Relaxed structures from a DFT study of a Si vacancy near the interface of SiO2 on 4H-SiC(11-20)

They can include metastable forms and reference structures, such as a clean host or a free molecule. Learned potentials proposed many of the starting structures, and made any amorphous part.

A periodic cell (C80H4O57Si105, charge +1, net moment 1 μB), relaxed in r2SCAN:
246
Lattice="10.6618 0 0 0 10.0772 0 0.455 0.5969 26.1351" pbc="T T T"
C 8.102 2.121 0.513
Si 2.8 0.166 0.607
C 2.821 2.087 0.577
C 4.546 7.086 0.646
Si 6.336 7.632 0.636
C 6.414 9.528 0.598
Si 8.117 0.22 0.701
Si 4.568 5.196 0.704
C 10.047 7.229 0.734
C 1.082 9.522 0.747
Si 1.017 2.642 0.758
Si 6.329 2.733 0.753
C 0.929 4.538 0.77
C 6.334 4.604 0.801
Si 9.917 5.36 0.773
Si 1.171 7.678 0.877
Si 5.444 0.16 2.142
Si 9.019 2.737 2.126
Si 0.122 0.18 2.214
C 5.459 2.045 2.244
Si 3.695 2.678 2.172
C 3.682 4.561 2.23
C 7.266 7.116 2.195
Si 3.716 7.722 2.232
Si 9.043 7.779 2.223
C 3.671 9.625 2.184
C 9.011 9.666 2.222
C 0.118 2.064 2.256
C 9.024 4.629 2.261
Si 1.908 5.17 2.277
Si 7.245 5.231 2.293
C 1.98 7.04 2.362
Si 2.798 0.179 3.733
C 2.793 2.068 3.731
C 8.133 2.094 3.716
Si 6.364 7.752 3.736
C 6.353 9.628 3.711
Si 8.127 0.202 3.75
Si 1.012 2.688 3.785
Si 6.349 2.687 3.766
C 1.017 4.57 3.813
C 6.344 4.57 3.799
Si 4.577 5.204 3.77
Si 9.909 5.218 3.798
C 4.609 7.106 3.759
C 9.921 7.121 3.776
Si 1.042 7.731 3.813
C 1.027 9.617 3.757
C 7.351 7.04 5.127
Si 0.141 0.176 5.303
Si 5.455 0.176 5.26
C 0.134 2.064 5.323
C 5.46 2.079 5.304
Si 3.682 2.69 5.282
Si 9.023 2.694 5.285
C 3.689 4.576 5.311
C 9.025 4.576 5.33
Si 1.917 5.21 5.332
Si 7.244 5.2 5.32
C 1.927 7.107 5.343
Si 3.715 7.75 5.281
Si 9.04 7.755 5.325
C 3.685 9.627 5.282
C 9.02 9.635 5.297
Si 2.802 0.174 6.834
Si 8.143 0.171 6.838
C 2.8 2.067 6.834
C 8.135 2.076 6.838
C 4.428 7.058 6.842
C 6.341 9.822 6.826
Si 1.022 2.692 6.859
Si 6.352 2.682 6.851
C 1.028 4.581 6.872
C 6.358 4.592 6.867
Si 4.583 5.201 6.851
Si 9.913 5.21 6.858
C 9.924 7.108 6.855
Si 1.041 7.733 6.868
C 1.026 9.62 6.851
C 5.455 2.076 8.405
C 10.794 2.066 8.409
Si 3.678 2.689 8.378
Si 9.021 2.688 8.385
C 3.692 4.574 8.398
C 9.03 4.569 8.396
Si 1.919 5.212 8.404
Si 7.253 5.195 8.405
C 1.921 7.109 8.409
Si 3.704 7.747 8.399
Si 9.041 7.744 8.38
C 3.682 9.624 8.387
C 9.019 9.624 8.384
Si 5.452 10.249 8.392
Si 10.798 10.253 8.392
C 7.347 7.033 8.56
C 2.785 2.062 9.913
C 8.12 2.065 9.931
Si 6.345 2.688 9.942
C 6.355 4.566 9.949
Si 4.585 5.205 9.929
Si 9.918 5.212 9.925
C 4.588 7.1 9.919
C 9.931 7.106 9.932
Si 1.038 7.736 9.943
Si 6.35 7.741 9.932
C 1.014 9.626 9.941
C 6.344 9.623 9.93
Si 2.789 10.249 9.927
Si 8.124 10.247 9.922
Si 1.012 2.695 9.952
C 1.032 4.581 9.95
Si 3.664 2.687 11.437
Si 3.701 7.716 11.446
C 5.439 2.064 11.494
C 10.772 2.083 11.523
Si 9 2.696 11.466
C 3.696 4.566 11.473
C 9.034 4.582 11.466
Si 1.928 5.215 11.485
Si 7.259 5.21 11.468
C 1.929 7.108 11.476
C 7.278 7.104 11.467
Si 9.051 7.736 11.468
C 3.677 9.606 11.471
C 9.007 9.623 11.463
Si 5.442 10.249 11.469
Si 10.782 10.261 11.484
C 2.737 2.039 12.926
C 4.648 7.042 12.921
C 8.076 2.045 13.013
Si 6.329 2.694 13.024
C 6.375 4.567 13.034
Si 4.598 5.164 13.013
Si 9.95 5.236 12.983
C 9.953 7.118 13.017
Si 1.073 7.749 13.025
Si 6.386 7.736 12.977
C 0.999 9.625 13.024
C 6.308 9.627 13.004
Si 2.765 10.237 13.002
Si 8.089 10.225 13
Si 1.011 2.733 13.073
C 1.082 4.628 13.062
Si 3.544 2.613 14.447
Si 3.865 7.677 14.426
Si 8.972 2.736 14.46
C 9.04 4.614 14.492
Si 7.293 5.297 14.513
C 2.078 7.22 14.548
C 7.261 7.155 14.524
Si 9.023 7.702 14.547
C 3.717 9.537 14.51
C 8.988 9.559 14.484
Si 10.698 10.221 14.529
C 5.353 2.03 14.615
C 10.719 2.04 14.6
C 3.725 4.502 14.604
Si 1.988 5.335 14.614
Si 5.476 10.203 14.603
H 8.499 9.939 15.389
H 2.872 2.088 15.652
O 0.963 5.061 15.843
O 4.76 7.255 15.76
O 3.063 9.49 15.82
O 5.492 2.686 15.872
O 6.439 4.981 15.873
Si 10.016 5.315 15.938
O 9.706 6.926 15.869
O 0.565 9.478 15.882
O 6.207 9.452 15.863
O 8.445 2.341 15.976
O 0.332 2.436 16.003
Si 4.977 4.302 16.009
Si 6.303 7.803 16.006
Si 1.78 8.413 15.987
Si 9.677 2.801 16.965
O 9.598 4.422 17.235
O 4.342 4.598 17.439
O 6.95 7.455 17.448
O 1.659 7.601 17.36
O 9.672 2.05 18.355
Si 7.172 8.106 18.937
Si 4.547 4.269 19.009
Si 1.732 7.785 18.967
O 8.615 8.856 18.974
O 5.862 9.041 19.138
O 3.312 8.029 19.216
O 3.977 2.808 19.292
O 6.119 4.303 19.352
O 0.634 8.914 19.359
O 3.727 10.425 19.617
O 1.399 6.462 19.845
Si 9.309 2.096 19.93
O 3.754 5.326 19.905
Si 4.415 9.013 19.857
Si 9.837 9.194 20.011
O 1.698 1.964 20.25
O 7.756 2.432 20.161
O 7.198 7.071 20.166
Si 3.292 1.728 20.25
O 9.682 0.645 20.48
O 10.165 3.196 20.74
Si 6.87 3.682 20.651
Si 2.466 5.693 20.807
Si 0.989 2.96 21.31
O 7.74 4.846 21.334
O 1.757 4.378 21.398
O 9.725 8.374 21.388
O 4.609 8.63 21.412
Si 7.177 6.33 21.606
O 5.786 3.242 21.741
O 3.706 1.769 21.808
O 3.016 6.604 22.032
O 5.657 6.336 22.177
Si 4.414 7.354 22.387
Si 4.993 2.199 22.664
O 1.009 2.285 22.791
O 8.114 6.981 22.751
Si 8.989 8.336 22.819
O 5.905 0.919 22.97
O 7.994 9.567 23.125
Si 7.196 0.658 23.906
O 8.082 2.022 23.917
O 4.416 7.891 23.907
O 4.537 2.893 24.038
O 10.043 3.777 24.043
O 10.137 8.272 23.965
Si 0.857 3.128 24.159
O 2.222 4.019 24.334
O 7.589 4.559 24.425
Si 8.644 3.303 24.731
Si 3.638 3.669 25.112
O 7.442 7.422 25.445
Si 3.958 8.356 25.368
Si 10.303 8.981 25.398
O 6.475 10.478 25.368
O 4.315 5.098 25.522
Si 7.765 5.798 25.487
O 0.969 9.958 25.522
O 3.869 9.995 25.471
O 9.151 10.116 25.52
O 0.755 2.452 25.634
H 6.014 2.883 25.728
O 9.373 5.658 25.673
O 2.47 7.747 25.697
H 1.911 5.532 26.034

A periodic cell (C80H4O57Si105, charge -1, net moment 1 μB), relaxed in r2SCAN:
246
Lattice="10.6618 0 0 0 10.0772 0 0.455 0.5969 26.1351" pbc="T T T"
C 8.104 2.122 0.516
Si 2.804 0.162 0.62
C 2.822 2.085 0.581
C 4.551 7.085 0.649
Si 6.343 7.631 0.649
C 6.416 9.528 0.606
Si 8.118 0.217 0.711
Si 4.571 5.196 0.718
C 10.049 7.229 0.734
Si 1.018 2.642 0.773
Si 6.329 2.733 0.767
C 0.931 4.537 0.775
C 6.336 4.604 0.811
Si 9.918 5.36 0.787
C 1.086 9.521 0.751
Si 1.173 7.676 0.885
Si 9.019 2.739 2.142
Si 0.126 0.178 2.225
Si 5.45 0.157 2.16
C 5.462 2.044 2.249
Si 3.699 2.676 2.186
C 3.684 4.559 2.234
C 7.264 7.119 2.195
Si 3.722 7.718 2.248
Si 9.041 7.776 2.235
C 3.675 9.623 2.187
C 9.014 9.665 2.221
C 0.119 2.062 2.26
C 9.025 4.63 2.267
Si 1.912 5.17 2.289
Si 7.245 5.238 2.313
C 1.985 7.04 2.361
Si 2.804 0.172 3.747
C 2.794 2.064 3.733
C 8.135 2.093 3.718
C 6.357 9.625 3.713
Si 8.126 0.198 3.76
Si 1.016 2.687 3.795
Si 6.349 2.689 3.782
C 1.018 4.568 3.816
C 6.348 4.573 3.809
Si 4.582 5.206 3.785
Si 9.908 5.225 3.811
C 4.612 7.104 3.763
C 9.925 7.125 3.774
Si 1.038 7.727 3.817
Si 6.377 7.743 3.773
C 1.031 9.616 3.757
C 7.332 7.059 5.171
Si 0.137 0.171 5.308
Si 5.475 0.154 5.294
C 0.137 2.062 5.324
C 5.461 2.069 5.302
Si 3.692 2.687 5.288
Si 9.023 2.698 5.296
C 3.691 4.57 5.312
C 9.023 4.58 5.332
Si 1.923 5.212 5.338
Si 7.24 5.229 5.342
C 1.92 7.106 5.334
Si 3.719 7.735 5.307
Si 9.016 7.745 5.324
C 3.69 9.62 5.284
C 9.023 9.632 5.294
Si 2.808 0.165 6.834
C 2.803 2.062 6.833
C 8.142 2.068 6.837
C 4.431 7.048 6.841
C 1.027 9.616 6.848
C 6.352 9.743 6.822
Si 8.114 10.23 6.834
Si 1.028 2.689 6.862
Si 6.354 2.672 6.854
C 1.03 4.578 6.872
C 6.358 4.578 6.87
Si 4.588 5.215 6.854
Si 9.913 5.21 6.861
C 9.924 7.107 6.852
Si 1.039 7.726 6.866
C 5.459 2.062 8.405
C 10.799 2.061 8.408
Si 3.689 2.682 8.379
Si 9.023 2.682 8.38
C 3.695 4.565 8.397
C 9.034 4.563 8.395
Si 1.925 5.21 8.404
Si 7.253 5.189 8.401
C 1.918 7.106 8.412
Si 3.711 7.731 8.374
Si 9.041 7.737 8.379
C 3.685 9.615 8.382
C 9.021 9.618 8.38
Si 5.471 10.222 8.356
Si 10.796 10.246 8.388
C 7.361 7.021 8.569
C 2.791 2.054 9.912
C 8.124 2.059 9.926
Si 6.343 2.677 9.94
C 1.034 4.574 9.949
C 6.36 4.559 9.947
Si 4.589 5.198 9.925
Si 9.92 5.207 9.921
C 4.59 7.093 9.911
C 9.936 7.103 9.934
Si 1.038 7.729 9.938
Si 6.355 7.734 9.922
C 1.017 9.62 9.938
C 6.346 9.616 9.924
Si 2.796 10.24 9.916
Si 8.124 10.24 9.912
Si 1.019 2.687 9.95
Si 3.671 2.676 11.439
Si 3.707 7.708 11.435
C 5.445 2.059 11.494
C 10.774 2.078 11.518
Si 9.003 2.688 11.46
C 3.699 4.558 11.47
C 9.036 4.577 11.461
Si 1.932 5.206 11.48
Si 7.256 5.205 11.466
C 1.933 7.101 11.473
C 7.277 7.102 11.467
Si 9.049 7.731 11.46
C 3.679 9.599 11.464
C 9.007 9.618 11.459
Si 5.444 10.246 11.457
Si 10.783 10.255 11.475
C 2.736 2.031 12.925
C 4.649 7.032 12.915
C 8.085 2.044 13.001
Si 6.33 2.684 13.044
C 6.379 4.567 13.031
Si 4.599 5.155 13.009
Si 9.949 5.228 12.973
C 9.953 7.11 13.014
Si 1.073 7.74 13.016
Si 6.383 7.736 12.967
C 0.999 9.616 13.019
C 6.305 9.626 12.999
Si 2.766 10.228 12.994
Si 8.084 10.223 12.989
Si 1.018 2.721 13.066
C 1.081 4.618 13.059
Si 3.566 2.59 14.446
Si 8.972 2.728 14.445
Si 3.856 7.676 14.408
C 9.036 4.608 14.488
Si 7.284 5.297 14.505
C 2.073 7.203 14.544
C 7.261 7.157 14.518
Si 9.021 7.699 14.535
C 3.721 9.518 14.491
C 8.987 9.555 14.475
Si 10.697 10.214 14.518
C 5.355 2.035 14.577
C 10.717 2.033 14.595
C 3.723 4.494 14.6
Si 1.99 5.321 14.606
Si 5.449 10.218 14.588
H 8.494 9.933 15.378
H 2.87 2.079 15.644
O 0.96 5.051 15.839
O 4.755 7.259 15.751
O 3.057 9.475 15.821
O 5.468 2.69 15.894
O 6.434 5.003 15.874
Si 10.014 5.31 15.921
O 9.701 6.921 15.866
O 0.558 9.465 15.877
O 6.196 9.463 15.851
O 8.443 2.338 15.971
O 0.333 2.424 16.008
Si 4.985 4.282 15.995
Si 6.293 7.815 15.981
Si 1.78 8.403 15.965
Si 9.675 2.803 16.948
O 9.598 4.423 17.23
O 4.353 4.616 17.434
O 6.937 7.48 17.441
O 1.653 7.601 17.355
O 9.664 2.062 18.351
Si 7.166 8.121 18.922
Si 4.554 4.279 18.991
Si 1.732 7.791 18.951
O 8.61 8.872 18.979
O 3.311 8.034 19.216
O 5.861 9.062 19.151
O 3.995 2.813 19.293
O 6.122 4.314 19.358
O 0.635 8.92 19.359
O 3.71 10.43 19.621
O 1.402 6.472 19.841
Si 9.311 2.11 19.923
O 3.755 5.324 19.904
Si 4.409 9.023 19.856
Si 9.838 9.207 20.008
O 7.76 2.444 20.174
O 7.195 7.082 20.153
Si 3.299 1.743 20.25
O 1.707 1.987 20.252
O 9.691 0.659 20.475
O 10.168 3.207 20.737
Si 6.871 3.694 20.656
Si 2.469 5.703 20.8
Si 0.991 2.975 21.314
O 7.741 4.863 21.332
O 1.753 4.396 21.4
O 9.731 8.393 21.389
O 4.599 8.645 21.413
Si 7.177 6.348 21.596
O 5.79 3.256 21.749
O 3.718 1.778 21.806
O 3.018 6.614 22.026
O 5.657 6.354 22.166
Si 4.412 7.368 22.392
Si 5 2.21 22.674
O 8.114 7.002 22.735
O 1.013 2.297 22.792
Si 8.992 8.354 22.822
O 5.914 0.932 22.972
O 7.997 9.585 23.116
Si 7.203 0.67 23.919
O 8.087 2.035 23.916
O 4.413 7.899 23.908
O 4.534 2.901 24.04
O 10.045 3.779 24.043
O 10.138 8.284 23.965
Si 0.86 3.137 24.169
O 2.229 4.022 24.332
O 7.597 4.568 24.428
Si 8.648 3.31 24.751
Si 3.639 3.67 25.13
O 7.441 7.421 25.443
Si 3.963 8.356 25.383
Si 10.302 8.984 25.41
O 6.478 10.481 25.368
O 4.32 5.1 25.525
Si 7.766 5.799 25.506
O 0.965 9.964 25.523
O 3.872 9.996 25.474
O 9.145 10.119 25.516
O 0.76 2.457 25.636
H 6.02 2.893 25.733
O 9.377 5.656 25.679
O 2.47 7.751 25.693
H 1.913 5.533 26.041

A periodic cell (C80H4O57Si105, net moment 2 μB), relaxed in r2SCAN:
246
Lattice="10.6618 0 0 0 10.0772 0 0.455 0.5969 26.1351" pbc="T T T"
C 8.108 2.117 0.515
Si 2.808 0.16 0.613
C 2.828 2.081 0.58
C 4.556 7.08 0.649
Si 6.346 7.627 0.644
C 6.422 9.523 0.603
Si 8.124 0.215 0.706
Si 4.576 5.191 0.712
C 10.055 7.225 0.733
C 1.09 9.517 0.749
Si 1.024 2.638 0.764
Si 6.335 2.728 0.759
C 0.937 4.534 0.772
C 6.341 4.599 0.806
Si 9.924 5.356 0.778
Si 1.179 7.672 0.879
Si 5.452 0.154 2.149
Si 9.025 2.734 2.131
Si 0.13 0.175 2.218
C 5.466 2.04 2.247
Si 3.702 2.672 2.178
C 3.69 4.555 2.233
C 7.272 7.112 2.2
Si 3.725 7.715 2.239
Si 9.051 7.774 2.227
C 3.679 9.619 2.187
C 9.018 9.662 2.223
C 0.124 2.059 2.257
C 9.031 4.625 2.263
Si 1.917 5.165 2.282
Si 7.252 5.228 2.301
C 1.99 7.036 2.361
Si 2.806 0.171 3.739
C 2.799 2.06 3.732
C 8.14 2.09 3.716
Si 6.374 7.744 3.749
C 6.361 9.622 3.714
Si 8.134 0.198 3.755
Si 1.018 2.684 3.789
Si 6.356 2.683 3.772
C 1.022 4.565 3.813
C 6.351 4.566 3.803
Si 4.583 5.198 3.779
Si 9.915 5.217 3.803
C 4.616 7.101 3.766
C 9.932 7.12 3.772
Si 1.048 7.725 3.812
C 1.034 9.613 3.757
C 7.364 7.038 5.139
Si 0.146 0.172 5.305
Si 5.464 0.166 5.268
C 0.14 2.061 5.323
C 5.466 2.07 5.305
Si 3.686 2.682 5.286
Si 9.029 2.696 5.288
C 3.69 4.565 5.31
C 9.031 4.575 5.329
Si 1.92 5.205 5.336
Si 7.251 5.201 5.328
C 1.926 7.103 5.341
Si 3.714 7.738 5.292
Si 9.048 7.749 5.319
C 3.693 9.619 5.285
C 9.026 9.633 5.297
Si 2.807 0.17 6.837
Si 8.151 0.179 6.84
C 2.802 2.063 6.834
C 8.141 2.084 6.836
C 6.358 9.824 6.837
Si 1.025 2.69 6.863
Si 6.353 2.682 6.854
C 1.03 4.579 6.872
C 6.354 4.591 6.862
Si 4.572 5.194 6.858
Si 9.915 5.211 6.86
C 4.394 7.033 6.852
C 9.928 7.109 6.852
Si 1.042 7.73 6.87
C 1.03 9.618 6.851
C 5.458 2.079 8.404
C 10.796 2.069 8.408
Si 3.679 2.686 8.385
Si 9.021 2.694 8.387
C 3.688 4.566 8.402
C 9.027 4.577 8.392
Si 1.917 5.21 8.41
Si 7.245 5.2 8.396
C 1.911 7.108 8.415
Si 3.693 7.737 8.399
Si 9.041 7.75 8.372
C 3.685 9.62 8.386
C 9.024 9.629 8.383
Si 5.456 10.251 8.394
Si 10.801 10.255 8.394
C 7.333 7.054 8.527
C 2.787 2.059 9.915
C 8.121 2.07 9.927
Si 6.343 2.691 9.948
C 6.357 4.575 9.941
Si 4.582 5.203 9.933
Si 9.914 5.213 9.926
C 4.583 7.1 9.916
C 9.921 7.11 9.928
Si 1.03 7.736 9.944
Si 6.342 7.749 9.923
C 1.013 9.626 9.941
C 6.343 9.628 9.93
Si 2.79 10.247 9.928
Si 8.124 10.252 9.922
Si 1.014 2.694 9.958
C 1.027 4.581 9.95
Si 3.666 2.684 11.446
Si 3.698 7.716 11.445
C 5.443 2.071 11.493
C 10.771 2.085 11.52
Si 9.001 2.696 11.469
C 3.693 4.566 11.472
C 9.031 4.585 11.462
Si 1.926 5.213 11.487
Si 7.253 5.212 11.47
C 1.924 7.108 11.473
C 7.272 7.11 11.454
Si 9.044 7.74 11.465
C 3.675 9.606 11.468
C 9.003 9.627 11.461
Si 5.439 10.258 11.47
Si 10.78 10.263 11.484
C 2.733 2.039 12.927
C 4.643 7.039 12.916
C 8.082 2.052 13.002
C 6.375 4.575 13.029
Si 4.593 5.162 13.017
Si 9.945 5.235 12.979
C 9.947 7.118 13.011
Si 1.067 7.747 13.024
Si 6.376 7.744 12.968
C 0.994 9.624 13.022
C 6.301 9.634 13.002
Si 2.761 10.236 13.004
Si 8.08 10.232 12.997
Si 1.015 2.729 13.074
Si 6.328 2.693 13.05
C 1.077 4.626 13.06
Si 3.851 7.683 14.415
Si 3.563 2.597 14.453
Si 8.97 2.735 14.452
C 9.032 4.615 14.488
Si 7.282 5.304 14.507
C 2.068 7.21 14.545
C 7.257 7.164 14.513
Si 9.015 7.706 14.539
C 3.716 9.525 14.496
C 8.983 9.562 14.478
Si 10.693 10.221 14.526
C 5.353 2.043 14.58
C 10.714 2.04 14.599
C 3.72 4.501 14.603
Si 1.987 5.329 14.612
Si 5.445 10.225 14.597
H 8.49 9.94 15.382
H 2.864 2.083 15.646
O 0.955 5.057 15.841
O 4.753 7.263 15.751
O 3.054 9.479 15.824
O 5.464 2.697 15.895
O 6.431 5.009 15.872
Si 10.009 5.316 15.928
O 9.697 6.927 15.864
O 0.555 9.47 15.879
O 6.195 9.467 15.852
O 8.44 2.343 15.972
O 0.329 2.433 16.009
Si 4.982 4.29 16.004
Si 6.29 7.819 15.986
Si 1.777 8.408 15.974
Si 9.671 2.807 16.955
O 9.591 4.427 17.232
O 4.35 4.623 17.44
O 6.94 7.479 17.438
O 1.652 7.599 17.357
O 9.665 2.062 18.353
Si 7.168 8.119 18.924
Si 4.553 4.274 18.997
Si 1.734 7.785 18.956
O 8.614 8.867 18.975
O 5.862 9.057 19.148
O 3.315 8.023 19.215
O 4.003 2.803 19.284
O 6.122 4.314 19.36
O 0.638 8.916 19.36
O 3.704 10.421 19.62
O 1.401 6.466 19.844
Si 9.31 2.104 19.926
O 3.75 5.309 19.915
Si 4.41 9.017 19.854
Si 9.839 9.201 20.005
Si 3.3 1.738 20.243
O 1.709 1.992 20.245
O 7.758 2.437 20.172
O 7.198 7.08 20.154
O 9.69 0.653 20.476
O 10.165 3.2 20.743
Si 6.874 3.69 20.654
Si 2.465 5.697 20.807
Si 0.991 2.972 21.312
O 7.746 4.858 21.331
O 1.745 4.395 21.414
O 9.729 8.385 21.386
O 4.603 8.64 21.413
Si 7.18 6.341 21.594
O 3.718 1.776 21.801
O 5.798 3.252 21.754
O 3.019 6.61 22.031
O 5.66 6.346 22.166
Si 4.416 7.361 22.386
Si 5.001 2.204 22.666
O 8.115 6.992 22.741
O 1.016 2.287 22.79
Si 8.994 8.344 22.817
O 5.91 0.922 22.973
O 7.999 9.574 23.124
Si 7.2 0.661 23.912
O 8.087 2.024 23.919
O 4.423 7.891 23.907
O 4.538 2.89 24.04
O 10.049 3.773 24.044
O 10.14 8.274 23.963
Si 0.864 3.127 24.162
O 2.229 4.017 24.336
O 7.598 4.559 24.427
Si 8.651 3.302 24.739
Si 3.643 3.664 25.12
O 7.451 7.418 25.449
Si 3.968 8.351 25.374
Si 10.309 8.978 25.401
O 6.481 10.473 25.37
O 4.323 5.094 25.525
Si 7.772 5.794 25.495
O 0.975 9.954 25.521
O 3.877 9.991 25.474
O 9.156 10.114 25.52
O 0.764 2.449 25.634
H 6.021 2.882 25.731
O 9.382 5.652 25.675
O 2.479 7.743 25.696
H 1.918 5.528 26.037

A periodic cell (C80H4O57Si105, charge -3, net moment 1 μB), relaxed in r2SCAN:
246
Lattice="10.6618 0 0 0 10.0772 0 0.455 0.5969 26.1351" pbc="T T T"
C 8.102 2.117 0.513
Si 2.805 0.153 0.632
C 2.82 2.079 0.582
C 4.551 7.079 0.643
Si 6.346 7.624 0.64
C 6.413 9.523 0.601
Si 8.116 0.209 0.717
Si 4.571 5.191 0.727
C 10.05 7.224 0.728
Si 1.016 2.64 0.786
Si 6.326 2.729 0.777
C 0.927 4.532 0.775
C 6.335 4.598 0.812
Si 9.912 5.355 0.798
C 1.085 9.516 0.753
Si 1.174 7.668 0.891
Si 5.451 0.145 2.17
Si 0.124 0.17 2.235
C 5.462 2.034 2.248
Si 3.701 2.672 2.198
Si 9.017 2.738 2.157
C 3.683 4.552 2.231
C 7.259 7.117 2.16
Si 9.033 7.764 2.243
C 3.676 9.615 2.188
C 9.013 9.659 2.217
C 0.117 2.057 2.263
C 9.022 4.626 2.27
Si 1.912 5.165 2.299
Si 7.241 5.244 2.328
Si 3.731 7.707 2.264
C 1.995 7.033 2.352
C 2.795 2.055 3.733
C 8.134 2.086 3.718
C 6.358 9.611 3.709
Si 2.804 0.162 3.758
Si 8.123 0.188 3.77
Si 1.017 2.685 3.806
Si 6.349 2.691 3.791
C 1.017 4.563 3.816
C 6.345 4.563 3.807
Si 4.586 5.203 3.797
Si 9.905 5.231 3.823
C 4.614 7.095 3.765
C 9.942 7.125 3.756
Si 1.035 7.717 3.815
Si 6.4 7.71 3.802
C 1.031 9.611 3.754
C 7.344 7.048 5.144
Si 5.462 0.145 5.281
Si 0.133 0.159 5.312
C 0.138 2.053 5.326
C 5.462 2.06 5.304
Si 3.695 2.691 5.295
Si 9.024 2.701 5.303
C 3.692 4.564 5.311
C 9.026 4.571 5.335
Si 1.93 5.218 5.344
Si 7.241 5.272 5.346
C 1.903 7.107 5.32
Si 8.983 7.708 5.314
C 3.685 9.607 5.285
C 9.023 9.619 5.291
Si 3.722 7.7 5.351
Si 2.809 0.157 6.837
C 2.804 2.057 6.835
C 8.142 2.064 6.837
C 4.423 7.05 6.845
C 6.351 9.8 6.828
Si 8.134 10.224 6.839
Si 1.031 2.69 6.865
Si 6.355 2.698 6.856
C 1.034 4.576 6.874
C 6.358 4.573 6.868
Si 9.911 5.213 6.863
Si 4.594 5.266 6.856
C 9.918 7.102 6.853
Si 1.028 7.712 6.869
C 1.027 9.61 6.851
Si 3.718 7.698 8.337
C 5.459 2.06 8.406
C 10.799 2.057 8.409
Si 3.692 2.69 8.377
Si 9.021 2.694 8.376
C 3.696 4.562 8.401
C 9.032 4.565 8.392
Si 1.933 5.22 8.402
Si 7.25 5.265 8.389
C 1.903 7.11 8.43
Si 8.982 7.7 8.386
C 3.682 9.605 8.385
C 9.024 9.61 8.385
Si 5.46 10.22 8.377
Si 10.791 10.237 8.388
C 7.342 7.043 8.538
C 2.79 2.051 9.914
C 8.122 2.06 9.927
Si 1.02 2.691 9.944
Si 6.343 2.69 9.932
C 6.357 4.561 9.945
Si 4.593 5.203 9.915
Si 9.913 5.222 9.909
C 4.592 7.09 9.913
C 9.949 7.11 9.948
Si 1.032 7.724 9.941
Si 6.388 7.7 9.873
C 1.017 9.621 9.945
C 6.347 9.609 9.931
Si 2.795 10.233 9.909
Si 8.119 10.236 9.903
C 1.031 4.574 9.951
Si 3.671 2.676 11.431
Si 7.251 5.22 11.45
Si 3.716 7.703 11.42
Si 9.038 7.725 11.449
Si 5.448 10.241 11.449
C 5.444 2.057 11.496
C 10.77 2.078 11.521
Si 8.999 2.694 11.451
C 3.696 4.557 11.474
C 9.031 4.58 11.462
Si 1.932 5.209 11.472
C 1.941 7.101 11.483
C 7.269 7.109 11.494
C 3.681 9.596 11.466
C 9.005 9.619 11.461
Si 10.779 10.254 11.468
C 2.733 2.029 12.925
C 4.65 7.032 12.923
C 8.081 2.044 13.003
Si 6.326 2.686 13.036
C 6.377 4.568 13.036
Si 4.598 5.157 12.999
Si 9.944 5.231 12.963
C 9.952 7.112 13.022
Si 1.071 7.738 13.008
Si 6.384 7.735 12.968
C 0.998 9.616 13.022
C 6.304 9.627 13.007
Si 2.767 10.225 12.985
Si 8.082 10.222 12.98
Si 1.015 2.722 13.057
C 1.077 4.619 13.061
Si 3.562 2.589 14.438
Si 8.968 2.729 14.438
Si 3.855 7.675 14.404
C 9.032 4.609 14.49
Si 7.277 5.3 14.502
C 2.071 7.204 14.548
C 7.258 7.161 14.536
Si 9.018 7.7 14.531
C 3.72 9.518 14.491
C 8.985 9.556 14.476
Si 10.694 10.213 14.51
C 5.35 2.036 14.577
C 10.712 2.033 14.592
C 3.718 4.495 14.6
Si 1.984 5.322 14.598
Si 5.447 10.219 14.581
H 8.491 9.937 15.377
H 2.873 2.084 15.644
O 0.959 5.056 15.843
O 4.747 7.267 15.764
O 3.051 9.482 15.823
O 5.467 2.692 15.899
O 6.43 5.006 15.882
Si 10.011 5.315 15.913
O 9.697 6.925 15.877
O 0.552 9.47 15.881
O 6.188 9.47 15.861
O 8.442 2.342 15.974
O 0.333 2.424 16.012
Si 4.981 4.283 15.982
Si 6.287 7.821 15.977
Si 1.777 8.409 15.951
Si 9.676 2.811 16.939
O 9.602 4.428 17.233
O 4.348 4.612 17.432
O 1.654 7.615 17.355
O 6.921 7.494 17.453
O 9.662 2.073 18.351
Si 1.734 7.798 18.944
Si 7.16 8.137 18.922
Si 4.556 4.274 18.981
O 8.608 8.884 18.987
O 3.317 8.027 19.222
O 5.862 9.087 19.168
O 4.018 2.801 19.294
O 6.122 4.322 19.357
O 0.639 8.927 19.365
O 3.68 10.424 19.624
O 1.402 6.478 19.835
Si 9.312 2.121 19.918
O 3.745 5.306 19.902
Si 4.405 9.028 19.861
Si 9.84 9.215 20.011
O 7.76 2.453 20.176
O 7.187 7.094 20.151
Si 3.302 1.746 20.254
O 1.714 2.013 20.253
O 9.695 0.671 20.473
O 10.168 3.216 20.736
Si 6.867 3.702 20.656
Si 2.467 5.709 20.797
Si 0.988 2.987 21.324
O 7.738 4.874 21.324
O 1.739 4.413 21.405
O 9.738 8.403 21.391
O 4.595 8.654 21.418
Si 7.175 6.359 21.594
O 5.783 3.266 21.745
O 3.727 1.772 21.806
O 3.021 6.623 22.015
O 5.654 6.364 22.16
Si 4.41 7.377 22.4
Si 5.006 2.214 22.681
O 8.121 7.011 22.719
O 1.014 2.302 22.792
Si 8.997 8.364 22.828
O 5.932 0.943 22.961
O 7.998 9.595 23.099
Si 7.216 0.679 23.926
O 8.099 2.044 23.905
O 4.405 7.906 23.908
O 4.529 2.903 24.037
O 10.048 3.779 24.038
O 10.143 8.293 23.961
Si 0.862 3.14 24.18
O 2.236 4.017 24.322
O 7.602 4.569 24.421
Si 8.651 3.314 24.766
Si 3.639 3.665 25.145
O 7.425 7.411 25.407
Si 3.961 8.353 25.398
Si 10.301 8.982 25.422
O 6.479 10.49 25.359
O 4.322 5.097 25.52
Si 7.76 5.795 25.515
O 0.957 9.971 25.522
O 3.871 9.995 25.472
O 9.135 10.115 25.505
O 0.761 2.458 25.638
H 6.023 2.896 25.734
O 9.373 5.651 25.68
O 2.463 7.755 25.68
H 1.912 5.53 26.044
